Relaxed point defects in ZrSn2O6 (Pbcn)

Each is one defect in a periodic cell, named by the atoms that it adds and removes. Nearby atoms may have rearranged, and its site needn't be the most stable one. Unless it was free, the lattice is the bulk crystal's, which may come from another functional.

O in place of one Zr atom (O97Sn32Zr15, charge -4), loosely relaxed in r2SCAN:
144
Lattice="0 -11.4677 0 0 -5.7338 10.4882 -14.4812 0 0" pbc="T T T"
O -1.184 -8.774 0.022
O -5.972 -0.548 0.248
O -5.934 -6.305 0.299
O -1.386 -3.465 0.304
O -1.298 -0.639 0.298
O -6.136 -9.204 0.407
O -6.136 -3.471 0.416
O -10.974 -9.222 0.53
O -10.742 -6.37 0.516
O -1.174 -6.197 0.467
O -10.903 -3.493 0.452
O -10.694 -0.639 0.499
Sn -4.802 -10.52 1.203
Sn -2.393 -7.653 1.2
Sn -4.783 -4.776 1.213
Zr -7.233 -7.563 1.3
Zr -0.028 -4.59 1.348
Sn -2.422 -1.898 1.264
Zr -7.23 -1.821 1.306
Sn -9.688 -10.5 1.4
Sn -12.081 -7.652 1.414
Sn -9.674 -4.785 1.393
Sn -11.998 -1.926 1.364
O -3.933 -12.234 2.029
O -3.47 -9.277 2.076
O -3.743 -6.386 2.089
O -13.325 -6.22 2.145
O -3.518 -3.516 2.147
O -8.332 -9.209 2.207
O -8.324 -3.483 2.192
O -13.21 -12.176 2.273
O -8.555 -12.048 2.31
O -8.531 -6.314 2.311
O -13.02 -3.517 2.254
O -13.283 -8.765 2.618
O -1.17 -2.494 2.83
O -5.921 -10.848 2.931
O -5.893 -5.13 2.941
O -1.802 -11.493 3
O -0.687 -10.44 3.023
O -6.124 -7.984 3.021
O -1.475 -7.893 3.004
O -1.057 -5.201 3.037
O -6.169 -2.244 3.046
O -10.755 -10.821 3.136
O -10.867 -7.988 3.115
O -10.724 -5.108 3.136
O -10.856 -2.293 3.092
Zr -14.455 -12.318 3.742
Sn -2.413 -9.554 3.841
Zr -14.343 -6.909 3.786
Sn -4.774 -6.7 3.844
Sn -2.354 -3.882 3.83
Sn -4.817 -12.421 3.853
Zr -7.248 -9.621 3.93
Zr -7.234 -3.897 3.918
Sn -9.691 -12.421 4.021
Sn -12.073 -9.528 4.035
Sn -9.665 -6.683 4.029
Sn -12.048 -3.805 4.009
O -3.481 -13.706 4.673
O -3.765 -10.819 4.734
O -3.701 -5.124 4.729
O -8.341 -13.72 4.838
O -8.315 -7.973 4.836
O -3.557 -8.015 4.782
O -13.319 -5.171 4.784
O -13.155 -13.721 4.869
O -13.289 -10.88 4.925
O -8.569 -10.87 4.93
O -8.553 -5.128 4.935
O -13.122 -7.998 5.051
O -5.923 -12.067 5.559
O -1.066 -12.089 5.63
O -1.353 -9.27 5.585
O -1.052 -6.413 5.558
O -5.899 -6.33 5.553
O -6.118 -3.478 5.635
O -1.356 -3.535 5.575
O -10.909 -9.194 5.742
O -6.148 -9.217 5.653
O -10.939 -3.464 5.724
O -10.76 -12.099 5.76
O -10.735 -6.361 5.769
Sn -2.406 -13.371 6.401
Sn -4.796 -10.494 6.471
Sn -2.355 -7.648 6.469
Zr -14.447 -4.824 6.498
Sn -4.774 -4.775 6.459
Sn -12.125 -13.375 6.616
Zr -7.246 -13.311 6.552
Sn -9.69 -10.513 6.648
Zr -0.001 -10.534 6.608
Zr -7.222 -7.566 6.559
Sn -9.686 -4.761 6.634
Sn -12.044 -7.646 6.702
O -3.737 -12.095 7.32
O -3.7 -6.359 7.342
O -3.544 -14.926 7.357
O -3.544 -9.195 7.371
O -13.39 -6.373 7.448
O -13.139 -14.973 7.485
O -8.323 -14.958 7.452
O -13.419 -12.137 7.546
O -8.572 -12.071 7.545
O -13.098 -9.275 7.537
O -8.339 -9.218 7.462
O -8.548 -6.33 7.545
O -1.363 -13.688 8.08
O -5.923 -10.866 8.171
O -1.306 -7.995 8.184
O -5.904 -5.142 8.155
O -1.124 -5.1 8.208
O -10.929 -13.748 8.314
O -6.15 -13.717 8.271
O -1.146 -10.894 8.299
O -6.129 -7.987 8.269
O -10.769 -10.863 8.377
O -10.939 -8.005 8.394
O -10.729 -5.104 8.357
Sn -2.384 -15.255 9.08
Sn -4.8 -12.416 9.07
Sn -2.412 -9.518 9.078
Sn -4.77 -6.692 9.079
Zr -7.219 -15.377 9.174
Zr -7.239 -9.627 9.184
Sn -9.67 -6.683 9.248
Sn -12.071 -15.282 9.251
Zr -0.126 -12.605 9.325
Sn -9.701 -12.444 9.255
Sn -12.106 -9.606 9.284
Zr -14.465 -6.564 9.373
O -13.24 -16.649 9.975
O -3.732 -16.542 9.954
O -3.606 -13.722 9.993
O -3.736 -10.833 9.955
O -3.595 -8.022 10.011
O -13.038 -13.655 10.114
O -8.343 -13.723 10.076
O -13.438 -10.868 10.103
O -8.326 -7.976 10.074
O -8.573 -16.576 10.163
O -8.568 -10.876 10.155
O -13.162 -8.056 10.19

O in place of one Zr atom (O97Sn32Zr15, charge -1, atomic moments summing to 0.9 μB), loosely relaxed in r2SCAN:
144
Lattice="0 -11.4677 0 0 -5.7338 10.4882 -14.4812 0 0" pbc="T T T"
O -1.248 -8.866 0.071
O -5.93 -6.322 0.298
O -1.326 -3.335 0.337
O -5.897 -0.6 0.315
O -6.136 -9.214 0.404
O -1.167 -6.221 0.423
O -6.133 -3.474 0.413
O -10.987 -9.24 0.544
O -10.759 -6.369 0.517
O -10.958 -3.507 0.499
O -10.723 -0.64 0.508
O -1.205 -0.432 0.677
Sn -4.813 -10.513 1.212
Sn -2.439 -7.619 1.189
Sn -4.828 -4.801 1.219
Zr -7.237 -7.581 1.316
Zr -14.472 -4.642 1.332
Sn -2.538 -1.992 1.325
Zr -7.248 -1.832 1.315
Sn -9.683 -10.511 1.41
Sn -12.076 -7.659 1.42
Sn -9.67 -4.791 1.394
Sn -12.014 -1.915 1.401
O -0.825 -10.796 1.505
O -3.751 -12.098 2.143
O -3.494 -9.249 2.074
O -3.746 -6.373 2.119
O -8.333 -9.22 2.218
O -13.319 -6.211 2.167
O -3.558 -3.551 2.178
O -8.337 -3.483 2.203
O -13.251 -12.154 2.32
O -8.565 -12.058 2.324
O -8.542 -6.327 2.308
O -13.134 -3.448 2.352
O -13.314 -8.794 2.582
O -1.247 -11.001 2.825
O -5.902 -10.862 2.942
O -5.919 -5.14 2.95
O -1.33 -2.322 2.949
O -6.126 -8 3.032
O -1.436 -7.966 2.955
O -1.073 -5.164 3.023
O -6.145 -2.251 3.03
O -10.772 -10.851 3.132
O -10.886 -7.998 3.121
O -10.738 -5.14 3.121
O -10.892 -2.306 3.121
Zr -14.351 -6.919 3.811
Zr -14.327 -12.582 3.869
Sn -4.824 -12.429 3.868
Zr -7.249 -9.642 3.942
Sn -2.499 -9.471 3.853
Sn -4.82 -6.687 3.862
Zr -7.25 -3.893 3.936
Sn -2.39 -3.897 3.875
Sn -9.694 -12.431 4.031
Sn -12.086 -9.549 3.997
Sn -9.659 -6.703 4.027
Sn -12.012 -3.864 4.026
O -3.531 -13.74 4.718
O -3.701 -10.844 4.727
O -8.343 -13.722 4.838
O -13.396 -10.882 4.808
O -8.322 -7.997 4.842
O -3.569 -7.975 4.802
O -13.322 -5.192 4.813
O -3.713 -5.14 4.76
O -8.576 -10.886 4.942
O -8.567 -5.141 4.931
O -13.127 -13.803 4.955
O -13.139 -8.019 5.047
O -1.115 -12.065 5.539
O -1.343 -9.238 5.528
O -5.905 -12.045 5.572
O -6.127 -9.212 5.65
O -1.051 -6.394 5.582
O -5.92 -6.322 5.578
O -6.133 -3.472 5.645
O -1.326 -3.496 5.574
O -10.94 -9.236 5.728
O -10.927 -3.488 5.744
O -10.789 -12.103 5.757
O -10.744 -6.372 5.767
Sn -2.423 -13.341 6.403
Sn -4.779 -10.478 6.474
Sn -2.366 -7.621 6.495
Zr -14.459 -4.781 6.495
Sn -4.806 -4.769 6.474
Zr -7.246 -13.299 6.554
Zr 0 -10.507 6.559
Zr -7.234 -7.583 6.564
Sn -12.058 -13.407 6.679
Sn -9.694 -10.523 6.651
Sn -12.017 -7.68 6.679
Sn -9.673 -4.784 6.651
O -3.546 -14.918 7.34
O -3.714 -12.064 7.338
O -3.513 -9.185 7.384
O -3.697 -6.335 7.368
O -13.133 -14.99 7.525
O -8.331 -14.952 7.451
O -13.425 -12.136 7.474
O -13.119 -9.268 7.54
O -8.348 -9.223 7.463
O -13.371 -6.392 7.48
O -8.585 -12.074 7.554
O -8.553 -6.335 7.558
O -1.361 -13.688 8.098
O -5.906 -10.852 8.175
O -1.315 -7.956 8.224
O -5.89 -5.122 8.202
O -6.15 -13.705 8.268
O -1.121 -10.862 8.269
O -6.123 -7.984 8.278
O -1.112 -5.116 8.253
O -10.919 -13.765 8.361
O -10.788 -10.877 8.374
O -10.942 -8.013 8.396
O -10.749 -5.122 8.373
Sn -2.435 -15.255 9.04
Sn -4.808 -12.401 9.067
Sn -2.387 -9.522 9.098
Sn -4.785 -6.682 9.087
Zr -7.245 -15.355 9.176
Zr -7.242 -9.628 9.184
Zr -14.356 -6.599 9.246
Sn -12.066 -15.302 9.289
Zr -0.073 -12.573 9.26
Sn -9.692 -12.437 9.273
Sn -12.086 -9.594 9.28
Sn -9.67 -6.688 9.264
O -13.301 -16.656 10.002
O -3.676 -16.574 9.995
O -3.594 -13.709 9.974
O -3.713 -10.813 9.983
O -3.52 -7.954 10.026
O -13.064 -13.664 10.12
O -8.35 -13.727 10.089
O -13.428 -10.864 10.085
O -8.336 -7.987 10.08
O -8.564 -16.596 10.182
O -8.579 -10.868 10.159
O -13.163 -8.034 10.204

O in place of one Zr atom (O97Sn32Zr15, charge -3, atomic moments summing to 0.9 μB), loosely relaxed in r2SCAN:
144
Lattice="0 -11.4677 0 0 -5.7338 10.4882 -14.4812 0 0" pbc="T T T"
O -1.206 -8.809 0.042
O -5.93 -6.32 0.302
O -1.391 -3.485 0.328
O -5.918 -0.594 0.297
O -6.149 -9.221 0.398
O -1.165 -6.22 0.449
O -10.922 -3.519 0.45
O -6.145 -3.482 0.407
O -1.267 -0.64 0.376
O -10.955 -9.229 0.514
O -10.742 -6.373 0.505
O -10.698 -0.653 0.494
Sn -4.803 -10.516 1.204
Sn -2.417 -7.647 1.181
Sn -4.791 -4.778 1.202
Sn -2.458 -1.928 1.231
Zr -7.235 -7.578 1.297
Zr -14.477 -4.634 1.301
Zr -7.244 -1.833 1.299
Sn -9.683 -10.514 1.392
Sn -12.056 -7.661 1.405
Sn -9.668 -4.795 1.385
Sn -11.993 -1.953 1.352
O -3.771 -12.111 2.118
O -3.559 -9.199 2.092
O -3.733 -6.359 2.103
O -13.321 -6.237 2.149
O -3.542 -3.496 2.146
O -8.33 -9.223 2.205
O -8.333 -3.486 2.191
O -13.193 -12.185 2.275
O -8.559 -12.059 2.309
O -8.534 -6.324 2.301
O -13.073 -3.499 2.289
O -13.243 -8.799 2.574
O -5.916 -10.856 2.931
O -5.911 -5.117 2.925
O -1.279 -2.341 2.904
O -1.579 -11.042 2.984
O -6.134 -7.979 3.027
O -1.476 -7.94 2.985
O -1.055 -5.163 3.016
O -6.154 -2.243 3.024
O -10.754 -10.839 3.126
O -10.855 -7.997 3.112
O -10.732 -5.13 3.116
O -10.865 -2.315 3.088
O -0.366 -10.399 3.181
Zr -14.354 -12.466 3.776
Zr -14.357 -6.907 3.793
Sn -4.814 -6.659 3.837
Sn -2.367 -3.868 3.832
Sn -4.818 -12.424 3.851
Zr -7.25 -9.631 3.93
Sn -2.573 -9.425 3.89
Zr -7.242 -3.888 3.923
Sn -9.697 -12.43 4.014
Sn -12.053 -9.536 4.025
Sn -9.66 -6.691 4.023
Sn -12.033 -3.841 4.007
O -3.519 -13.72 4.7
O -3.765 -10.824 4.74
O -3.718 -5.107 4.727
O -8.344 -13.721 4.827
O -8.316 -7.983 4.834
O -3.612 -7.941 4.834
O -13.324 -5.182 4.788
O -13.134 -13.748 4.881
O -13.261 -10.907 4.932
O -8.575 -10.877 4.925
O -8.564 -5.128 4.92
O -13.128 -8.006 5.023
O -5.926 -12.063 5.557
O -1.087 -12.085 5.569
O -1.384 -9.253 5.559
O -1.066 -6.41 5.555
O -5.922 -6.306 5.557
O -6.13 -3.474 5.636
O -1.348 -3.528 5.566
O -10.912 -9.194 5.737
O -6.146 -9.221 5.652
O -10.938 -3.473 5.721
O -10.766 -12.107 5.752
O -10.745 -6.364 5.758
Sn -2.41 -13.367 6.394
Zr -7.25 -13.306 6.545
Sn -4.803 -10.499 6.482
Sn -2.35 -7.628 6.512
Zr -14.452 -4.828 6.51
Sn -4.784 -4.765 6.464
Sn -12.106 -13.383 6.635
Sn -9.694 -10.515 6.639
Zr -0.02 -10.54 6.585
Zr -7.224 -7.573 6.554
Sn -9.686 -4.773 6.628
Sn -12.061 -7.647 6.69
O -3.732 -12.09 7.325
O -8.335 -14.957 7.44
O -3.548 -14.924 7.36
O -3.543 -9.198 7.373
O -3.704 -6.345 7.354
O -13.136 -14.978 7.491
O -13.435 -12.15 7.513
O -8.577 -12.069 7.541
O -13.116 -9.282 7.515
O -8.346 -9.221 7.456
O -13.401 -6.378 7.45
O -8.553 -6.336 7.537
O -1.359 -13.706 8.069
O -5.927 -10.873 8.174
O -1.31 -8.002 8.214
O -5.907 -5.14 8.173
O -1.13 -5.115 8.219
O -10.923 -13.756 8.318
O -6.158 -13.716 8.262
O -1.144 -10.907 8.283
O -6.133 -7.986 8.268
O -10.78 -10.874 8.362
O -10.951 -8.01 8.384
O -10.731 -5.112 8.353
Sn -2.396 -15.263 9.077
Sn -4.808 -12.422 9.067
Sn -2.407 -9.541 9.077
Sn -4.778 -6.692 9.079
Zr -7.238 -15.369 9.163
Sn -9.699 -12.445 9.25
Zr -7.247 -9.629 9.176
Sn -9.675 -6.692 9.239
Sn -12.063 -15.296 9.252
Zr -0.118 -12.638 9.303
Sn -12.113 -9.609 9.255
Zr -14.47 -6.561 9.404
O -13.234 -16.664 9.987
O -3.723 -16.559 9.968
O -3.613 -13.725 9.981
O -3.73 -10.844 9.957
O -3.6 -8.033 10.003
O -13.036 -13.671 10.112
O -8.349 -13.727 10.069
O -13.422 -10.9 10.076
O -8.572 -10.879 10.147
O -8.334 -7.984 10.064
O -8.561 -16.6 10.162
O -13.172 -8.083 10.195

O in place of one Zr atom (O97Sn32Zr15, charge +1, atomic moments summing to 0.8 μB), loosely relaxed in r2SCAN:
144
Lattice="0 -11.4677 0 0 -5.7338 10.4882 -14.4812 0 0" pbc="T T T"
O -5.86 -6.37 0.345
O -1.361 -3.509 0.327
O -5.91 -0.585 0.331
O -6.119 -9.212 0.425
O -1.017 -9.111 0.398
O -1.091 -6.357 0.414
O -10.743 -6.306 0.438
O -6.132 -3.481 0.42
O -1.239 -0.684 0.353
O -11.037 -9.217 0.537
O -10.923 -3.481 0.462
O -10.742 -0.615 0.475
O -0.078 -9.903 1.123
Sn -4.808 -4.773 1.242
Sn -4.794 -10.511 1.251
Zr -7.236 -7.577 1.312
Sn -2.411 -7.57 1.328
Sn -12.048 -7.534 1.28
Zr -0.004 -4.678 1.31
Sn -2.468 -1.928 1.258
Zr -7.235 -1.834 1.317
Sn -9.686 -10.507 1.377
Sn -9.657 -4.763 1.382
Sn -12.013 -1.926 1.365
O -13.754 -9.181 1.887
O -3.748 -12.096 2.147
O -3.472 -9.215 2.111
O -13.26 -12.146 2.248
O -8.366 -9.209 2.207
O -13.397 -6.398 2.214
O -3.717 -6.322 2.183
O -8.338 -3.482 2.216
O -3.549 -3.487 2.165
O -8.577 -12.056 2.294
O -8.619 -6.371 2.281
O -13.111 -3.516 2.297
O -5.937 -5.142 2.942
O -1.306 -2.338 2.927
O -5.904 -10.857 2.96
O -11.103 -8.05 3.043
O -6.14 -7.985 3.04
O -1.369 -7.983 3.041
O -1.102 -5.14 3.033
O -6.149 -2.246 3.045
O -10.787 -10.852 3.096
O -10.802 -5.175 3.075
O -10.895 -2.301 3.094
O -1.318 -11.003 3.26
Zr -14.369 -12.532 3.783
Sn -4.81 -12.429 3.873
Zr -7.248 -9.63 3.924
Sn -2.518 -9.499 3.918
Sn -4.842 -6.666 3.88
Zr -7.247 -3.886 3.942
Sn -2.425 -3.832 3.875
Sn -9.665 -12.445 4.003
Sn -9.719 -6.721 3.989
Zr -0.003 -6.719 3.979
Sn -12.02 -3.842 4.014
Sn -11.965 -9.606 4.125
O -3.52 -13.719 4.761
O -13.381 -10.834 4.772
O -3.746 -10.842 4.787
O -8.38 -7.991 4.818
O -3.58 -7.958 4.807
O -3.718 -5.117 4.774
O -13.125 -13.755 4.903
O -8.337 -13.719 4.854
O -8.59 -10.864 4.897
O -13.141 -8.045 4.882
O -13.366 -5.124 4.862
O -8.598 -5.146 4.882
O -5.903 -12.078 5.593
O -1.093 -12.081 5.594
O -1.374 -9.18 5.602
O -5.924 -6.32 5.595
O -1.346 -3.504 5.611
O -10.788 -12.039 5.699
O -6.162 -9.229 5.656
O -1.091 -6.352 5.695
O -10.799 -6.344 5.708
O -10.92 -3.465 5.721
O -6.129 -3.486 5.654
O -10.895 -9.168 5.765
Sn -2.409 -13.366 6.462
Sn -4.827 -10.515 6.507
Zr -0.026 -10.447 6.511
Zr -7.252 -7.59 6.547
Sn -2.443 -7.626 6.517
Sn -4.806 -4.772 6.494
Sn -12.037 -13.353 6.604
Zr -7.215 -13.335 6.569
Sn -9.645 -10.509 6.634
Sn -9.654 -4.777 6.612
Zr -14.46 -4.709 6.605
Sn -12.071 -7.618 6.659
O -3.551 -14.92 7.386
O -13.393 -12.078 7.417
O -3.682 -12.084 7.403
O -3.558 -9.205 7.396
O -3.693 -6.32 7.415
O -8.316 -14.965 7.462
O -13.108 -14.909 7.511
O -8.546 -12.06 7.517
O -13.127 -9.236 7.494
O -8.334 -9.216 7.466
O -13.388 -6.346 7.509
O -8.579 -6.343 7.522
O -1.323 -13.77 8.211
O -5.881 -10.883 8.236
O -1.344 -8.031 8.207
O -5.892 -5.134 8.214
O -10.89 -13.695 8.31
O -6.103 -13.729 8.301
O -10.752 -10.851 8.342
O -1.111 -10.854 8.251
O -6.138 -7.978 8.265
O -10.744 -5.11 8.331
O -1.102 -5.123 8.311
O -10.957 -7.98 8.356
Sn -2.452 -15.335 9.057
Sn -4.755 -12.462 9.126
Zr -0.012 -12.459 9.148
Sn -2.457 -9.573 9.103
Sn -4.806 -6.704 9.116
Zr -7.224 -15.369 9.193
Sn -11.971 -15.231 9.199
Sn -9.623 -12.4 9.23
Sn -12.048 -9.566 9.239
Zr -7.214 -9.613 9.18
Sn -9.666 -6.695 9.246
Zr -0.109 -6.795 9.321
O -13.216 -16.69 9.876
O -3.698 -16.582 10.021
O -3.679 -10.904 10.032
O -3.585 -8.039 10.02
O -3.396 -13.767 10.061
O -13.083 -13.68 10.058
O -8.344 -13.724 10.079
O -13.369 -10.867 10.087
O -8.328 -7.977 10.08
O -8.585 -16.585 10.155
O -8.531 -10.873 10.169
O -13.161 -8.058 10.175

O in place of one Sn atom (O97Sn31Zr16, charge +2, atomic moments summing to 1.6 μB), loosely relaxed in r2SCAN:
144
Lattice="0 -11.4677 0 0 -5.7338 10.4882 -14.4812 0 0" pbc="T T T"
O -1.351 -9.198 0.302
O -5.916 -6.31 0.312
O -1.368 -3.466 0.299
O -5.919 -0.586 0.338
O -1.103 -6.342 0.379
O -1.152 -0.628 0.389
O -6.157 -9.2 0.461
O -10.764 -6.335 0.504
O -10.961 -3.474 0.484
O -6.146 -3.442 0.458
O -10.793 -0.571 0.508
O -11.005 -9.216 0.566
Sn -4.808 -10.503 1.245
Sn -2.439 -7.635 1.226
Sn -4.815 -4.779 1.237
Sn -2.493 -1.927 1.202
Sn -9.666 -10.476 1.347
Zr -0.086 -10.491 1.284
Zr -7.241 -7.536 1.314
Zr -0.019 -4.675 1.297
Zr -7.266 -1.811 1.337
Sn -12.048 -7.598 1.419
Sn -9.673 -4.753 1.402
Sn -12.05 -1.916 1.362
O -3.709 -12.075 2.138
O -3.523 -9.219 2.14
O -3.721 -6.356 2.135
O -3.56 -3.48 2.142
O -13.399 -12.083 2.169
O -13.346 -9.044 2.213
O -13.377 -6.286 2.18
O -8.358 -3.447 2.243
O -8.444 -9.174 2.262
O -8.583 -6.319 2.327
O -13.189 -3.402 2.325
O -8.723 -12.009 2.364
O -5.94 -10.88 2.947
O -1.325 -8.021 2.922
O -5.91 -5.158 2.949
O -1.35 -2.327 2.879
O -1.107 -5.13 3.004
O -6.164 -2.233 3.048
O -1.056 -10.896 3.085
O -6.189 -7.99 3.059
O -10.77 -5.09 3.117
O -10.957 -2.246 3.108
O -11.19 -10.949 3.212
O -11.01 -7.929 3.169
Zr -0.026 -12.657 3.831
Sn -2.451 -3.87 3.846
Sn -4.806 -12.425 3.858
O -12.125 -10.193 3.863
Zr -7.263 -9.641 3.939
Sn -2.415 -9.573 3.85
Zr -14.434 -6.788 3.906
Sn -4.808 -6.721 3.861
Zr -7.219 -3.911 3.94
Sn -9.676 -6.652 4.05
Sn -12.041 -3.817 4.02
Sn -9.673 -12.535 4.113
O -12.985 -10.922 4.587
O -3.499 -13.713 4.729
O -3.693 -10.862 4.753
O -3.514 -8.008 4.751
O -13.012 -7.883 4.848
O -3.705 -5.153 4.76
O -13.386 -5.087 4.822
O -8.321 -13.763 4.891
O -13.124 -13.712 4.928
O -8.624 -10.898 4.894
O -8.436 -8.024 4.91
O -8.551 -5.13 4.949
O -1.26 -9.187 5.534
O -1.303 -3.429 5.519
O -5.898 -12.065 5.576
O -0.984 -12.062 5.589
O -6.162 -9.223 5.642
O -5.902 -6.352 5.576
O -1.082 -6.35 5.623
O -6.105 -3.485 5.653
O -10.916 -3.437 5.732
O -10.773 -12.059 5.782
O -10.692 -9.067 5.765
O -10.765 -6.269 5.752
Sn -2.4 -13.351 6.44
Sn -4.804 -10.5 6.463
Sn -2.42 -7.628 6.458
Sn -4.79 -4.788 6.479
Zr -14.478 -4.706 6.535
Zr -7.183 -13.335 6.588
Zr -0.03 -10.442 6.606
Sn -12.027 -7.595 6.595
Zr -7.235 -7.571 6.587
Sn -12.039 -13.387 6.664
Sn -9.6 -10.544 6.682
Sn -9.656 -4.74 6.666
O -3.511 -14.934 7.342
O -3.514 -9.208 7.344
O -13.373 -12.058 7.421
O -3.674 -12.062 7.36
O -13.032 -9.249 7.404
O -13.384 -6.345 7.449
O -3.695 -6.345 7.383
O -8.315 -14.945 7.497
O -8.303 -9.229 7.5
O -13.148 -14.932 7.551
O -8.544 -12.097 7.563
O -8.577 -6.33 7.556
O -1.328 -13.703 8.171
O -5.885 -10.864 8.192
O -1.094 -10.815 8.232
O -1.305 -8.026 8.159
O -5.902 -5.131 8.19
O -6.103 -13.734 8.309
O -6.134 -7.985 8.295
O -1.113 -5.111 8.258
O -10.951 -13.725 8.391
O -10.746 -10.858 8.368
O -10.972 -7.95 8.362
O -10.759 -5.095 8.389
Sn -2.452 -15.281 9.071
Sn -4.779 -12.41 9.091
Sn -2.461 -9.543 9.078
Sn -4.816 -6.675 9.101
Zr -7.212 -15.361 9.206
Zr -14.461 -12.499 9.186
Zr -7.212 -9.63 9.217
Sn -12.033 -9.548 9.224
Zr -0.013 -6.744 9.157
Sn -12.062 -15.295 9.279
Sn -9.664 -12.432 9.278
Sn -9.676 -6.693 9.262
O -3.722 -16.576 9.999
O -3.533 -13.718 9.996
O -13.392 -10.825 10.041
O -3.704 -10.848 10.002
O -3.56 -7.993 9.976
O -13.402 -16.587 10.085
O -8.359 -13.741 10.115
O -13.161 -8.007 10.129
O -8.357 -7.986 10.113
O -8.554 -16.621 10.184
O -13.133 -13.712 10.168
O -8.56 -10.877 10.191

O in place of one Sn atom (O97Sn31Zr16, charge -2), loosely relaxed in r2SCAN:
144
Lattice="0 -11.4677 0 0 -5.7338 10.4882 -14.4812 0 0" pbc="T T T"
O -1.366 -9.206 0.338
O -5.913 -6.314 0.327
O -1.35 -3.473 0.337
O -5.93 -0.593 0.323
O -6.134 -9.211 0.402
O -1.104 -6.351 0.422
O -6.162 -3.461 0.425
O -1.142 -0.626 0.377
O -10.956 -9.203 0.455
O -10.789 -6.307 0.461
O -10.932 -3.432 0.455
O -10.793 -0.56 0.527
Sn -4.816 -10.512 1.239
Sn -2.433 -7.648 1.236
Sn -4.8 -4.757 1.225
Sn -2.429 -1.906 1.243
Zr -7.235 -7.557 1.323
Zr -0.013 -4.722 1.337
Zr -7.276 -1.811 1.324
Zr -14.446 -10.403 1.382
Sn -9.692 -10.417 1.401
Sn -12.052 -7.653 1.438
Sn -9.688 -4.764 1.368
Sn -12.073 -1.894 1.373
O -3.743 -12.093 2.131
O -3.57 -9.208 2.144
O -13.337 -9.031 2.107
O -3.717 -6.343 2.12
O -3.558 -3.466 2.145
O -13.387 -12.085 2.199
O -8.297 -9.208 2.211
O -13.35 -6.275 2.215
O -8.37 -3.442 2.211
O -8.658 -12.025 2.304
O -8.489 -6.24 2.295
O -13.134 -3.452 2.265
O -5.934 -10.888 2.95
O -10.77 -7.92 2.914
O -5.886 -5.123 2.949
O -1.177 -10.878 3.019
O -6.12 -7.984 3.03
O -1.404 -7.992 2.973
O -1.115 -5.12 3.033
O -1.36 -2.279 2.953
O -6.178 -2.239 3.038
O -10.735 -5.055 3.11
O -10.975 -2.201 3.112
O -10.61 -10.682 3.382
Sn -4.811 -12.442 3.863
Sn -2.455 -9.565 3.857
Zr -14.414 -6.855 3.906
Sn -4.789 -6.689 3.851
Zr -7.26 -3.935 3.914
Sn -2.424 -3.827 3.856
Zr -14.477 -12.442 3.978
Zr -7.232 -9.621 3.957
Sn -9.686 -6.71 3.971
Sn -12.061 -3.82 3.992
Sn -9.652 -12.477 4.058
O -11.458 -10.021 4.344
O -8.343 -13.778 4.847
O -3.565 -13.75 4.772
O -3.746 -10.854 4.752
O -8.305 -7.975 4.822
O -3.566 -8 4.775
O -13.369 -5.123 4.812
O -3.71 -5.124 4.759
O -13.153 -13.769 4.916
O -13.542 -10.97 4.879
O -8.57 -5.164 4.928
O -8.463 -10.96 4.965
O -13.241 -7.952 4.979
O -10.717 -9.254 5.428
O -5.89 -12.095 5.598
O -1.39 -9.21 5.576
O -5.906 -6.333 5.567
O -1.122 -6.347 5.623
O -6.148 -3.506 5.641
O -1.361 -3.483 5.594
O -1.195 -12.105 5.673
O -6.133 -9.217 5.669
O -10.746 -6.391 5.726
O -10.948 -3.496 5.714
O -10.703 -12.151 5.788
Sn -2.455 -13.398 6.499
Sn -4.801 -10.51 6.492
Zr -14.46 -10.448 6.473
Sn -12.098 -7.656 6.543
Sn -2.425 -7.639 6.471
Sn -4.803 -4.781 6.478
Zr 0 -4.755 6.511
Sn -12.067 -13.392 6.625
Zr -7.232 -13.336 6.558
Sn -9.622 -10.568 6.634
Zr -7.251 -7.554 6.551
Sn -9.693 -4.792 6.628
O -3.558 -14.949 7.405
O -3.73 -12.086 7.394
O -8.345 -9.216 7.446
O -3.546 -9.201 7.394
O -3.715 -6.35 7.379
O -13.15 -14.956 7.509
O -8.345 -14.971 7.46
O -13.375 -12.097 7.455
O -13.059 -9.249 7.474
O -13.379 -6.35 7.461
O -8.542 -12.09 7.579
O -8.577 -6.327 7.561
O -1.357 -13.729 8.222
O -5.912 -10.855 8.209
O -1.33 -7.991 8.193
O -5.915 -5.139 8.193
O -10.922 -13.748 8.318
O -6.144 -13.725 8.284
O -10.757 -10.851 8.331
O -1.112 -10.85 8.273
O -10.928 -8 8.264
O -6.148 -7.974 8.277
O -1.123 -5.111 8.252
O -10.787 -5.116 8.356
Sn -2.429 -15.294 9.117
Sn -4.81 -12.424 9.11
Sn -2.415 -9.556 9.096
Sn -4.803 -6.695 9.105
Zr -7.25 -15.369 9.186
Sn -12.08 -15.27 9.244
Zr -0.002 -12.456 9.167
Zr -7.245 -9.606 9.182
Sn -12.043 -9.546 9.228
Zr -0.014 -6.709 9.187
Sn -9.698 -12.439 9.265
Sn -9.72 -6.678 9.262
O -3.728 -16.589 10.002
O -3.553 -13.724 10.013
O -3.716 -10.845 9.997
O -3.548 -7.999 10.009
O -13.401 -16.553 10.072
O -8.35 -13.718 10.099
O -13.076 -13.636 10.073
O -13.394 -10.798 10.067
O -8.58 -10.849 10.142
O -13.116 -7.964 10.109
O -8.369 -7.962 10.083
O -8.593 -16.592 10.181
